Relaxed structures: P63/mmc Zr(0001) on Fm-3m Pb(111)

9 cells of Zr(0001) on 7 of Pb(111), with [2-1-10] along [2-31]; the film is strained by −4.4% and −4.4% in the plane and +3.3% along its normal. The learned potential PET-MAD placed the film on the substrate, for up to three pairs of terminations. DFT then relaxed up to 6 Å on each side of the interface, with the rest of the substrate held and the rest of the film rigid, and the same atoms of each slab alone.

The interface (Pb35Zr45), relaxed in r2SCAN+rVV10:
80
Lattice="-1.7545 9.1168 0 -7.0181 -6.0779 0 0 0 38.4" pbc="T T F"
Pb -7.007 -4.05 6.915
Pb -5.252 -1.01 6.915
Pb -1.743 -1.01 6.915
Pb -7.007 2.028 6.915
Pb -3.497 2.028 6.915
Pb -5.252 5.067 6.915
Pb -1.743 5.067 6.915
Pb -7.017 -6.076 9.671
Pb -5.262 -3.037 9.671
Pb -7.017 0.002 9.671
Pb -3.508 0.002 9.671
Pb -5.262 3.041 9.671
Pb -1.753 3.041 9.671
Pb -3.508 6.08 9.671
Pb -7.018 -2.026 12.595
Pb -3.509 -2.026 12.595
Pb -5.264 1.013 12.595
Pb -1.754 1.013 12.595
Pb -7.018 4.052 12.595
Pb -3.509 4.052 12.595
Pb -1.754 7.091 12.595
Pb -1.68 -1.157 15.435
Pb -5.221 -1.103 15.404
Pb -1.765 4.929 15.423
Pb -7.005 -4.145 15.462
Pb -5.265 4.943 15.503
Pb -3.465 1.879 15.55
Pb -6.993 1.96 15.575
Pb -7.574 -2.929 18.47
Pb -4.407 -2.795 18.522
Pb -2.851 0.126 18.482
Pb -8.385 3.059 18.504
Pb -2.959 5.702 18.535
Pb -6.619 0.375 18.556
Pb -4.547 2.982 18.595
Zr -5.797 -3.615 21.181
Zr -3.295 -1.584 21.174
Zr -1.062 0.546 21.203
Zr -4.009 1.412 21.239
Zr -6.831 2.472 21.177
Zr -1.798 3.543 21.162
Zr -6.256 -0.694 21.334
Zr -4.578 4.598 21.254
Zr -2.07 6.638 21.251
Zr -6.288 -5.4 23.764
Zr -4.043 -3.286 23.785
Zr -6.96 -2.36 23.802
Zr -1.638 -1.304 23.8
Zr -4.527 -0.3 23.838
Zr -7.424 0.738 23.821
Zr -2.222 1.758 23.808
Zr -5.114 2.775 23.793
Zr -2.803 4.832 23.796
Zr -5.706 -3.582 26.525
Zr -3.367 -1.556 26.525
Zr -6.291 -0.543 26.525
Zr -1.028 0.47 26.525
Zr -3.952 1.483 26.525
Zr -6.876 2.496 26.525
Zr -1.612 3.509 26.525
Zr -4.537 4.522 26.525
Zr -2.197 6.548 26.525
Zr -6.298 -5.276 29.19
Zr -3.959 -3.25 29.19
Zr -6.883 -2.237 29.19
Zr -1.619 -1.224 29.19
Zr -4.543 -0.211 29.19
Zr -7.468 0.802 29.19
Zr -2.204 1.815 29.19
Zr -5.128 2.827 29.19
Zr -2.789 4.853 29.19
Zr -5.745 -3.601 31.677
Zr -3.405 -1.575 31.677
Zr -6.329 -0.562 31.677
Zr -1.066 0.451 31.677
Zr -3.99 1.464 31.677
Zr -6.914 2.477 31.677
Zr -1.651 3.49 31.677
Zr -4.575 4.503 31.677
Zr -2.235 6.529 31.677

The strained slab of P63/mmc Zr(0001) alone (Zr45), relaxed in r2SCAN+rVV10:
45
Lattice="-1.7545 9.1168 0 -7.0181 -6.0779 0 0 0 24" pbc="T T F"
Zr -5.792 -3.739 6.766
Zr -4.038 1.324 6.772
Zr -2.281 6.396 6.768
Zr -3.476 -1.641 7.129
Zr -6.309 -0.664 7.128
Zr -1.045 0.352 7.128
Zr -6.984 2.412 7.13
Zr -1.719 3.427 7.131
Zr -4.553 4.405 7.129
Zr -4.1 -3.397 9.501
Zr -6.898 -2.426 9.506
Zr -1.635 -1.413 9.505
Zr -7.61 0.655 9.502
Zr -2.347 1.669 9.497
Zr -5.143 2.639 9.5
Zr -6.341 -5.339 9.597
Zr -4.586 -0.27 9.591
Zr -2.832 4.793 9.596
Zr -5.743 -3.607 12.258
Zr -3.403 -1.581 12.258
Zr -6.328 -0.568 12.258
Zr -1.064 0.445 12.258
Zr -3.988 1.458 12.258
Zr -6.912 2.471 12.258
Zr -1.649 3.484 12.258
Zr -4.573 4.497 12.258
Zr -2.234 6.523 12.258
Zr -6.334 -5.302 14.923
Zr -3.995 -3.276 14.923
Zr -6.919 -2.263 14.923
Zr -1.656 -1.25 14.923
Zr -4.58 -0.237 14.923
Zr -7.504 0.776 14.923
Zr -2.24 1.789 14.923
Zr -5.165 2.802 14.923
Zr -2.825 4.828 14.923
Zr -5.781 -3.627 17.41
Zr -3.442 -1.601 17.41
Zr -6.366 -0.588 17.41
Zr -1.102 0.425 17.41
Zr -4.026 1.438 17.41
Zr -6.951 2.451 17.41
Zr -1.687 3.464 17.41
Zr -4.611 4.477 17.41
Zr -2.272 6.503 17.41
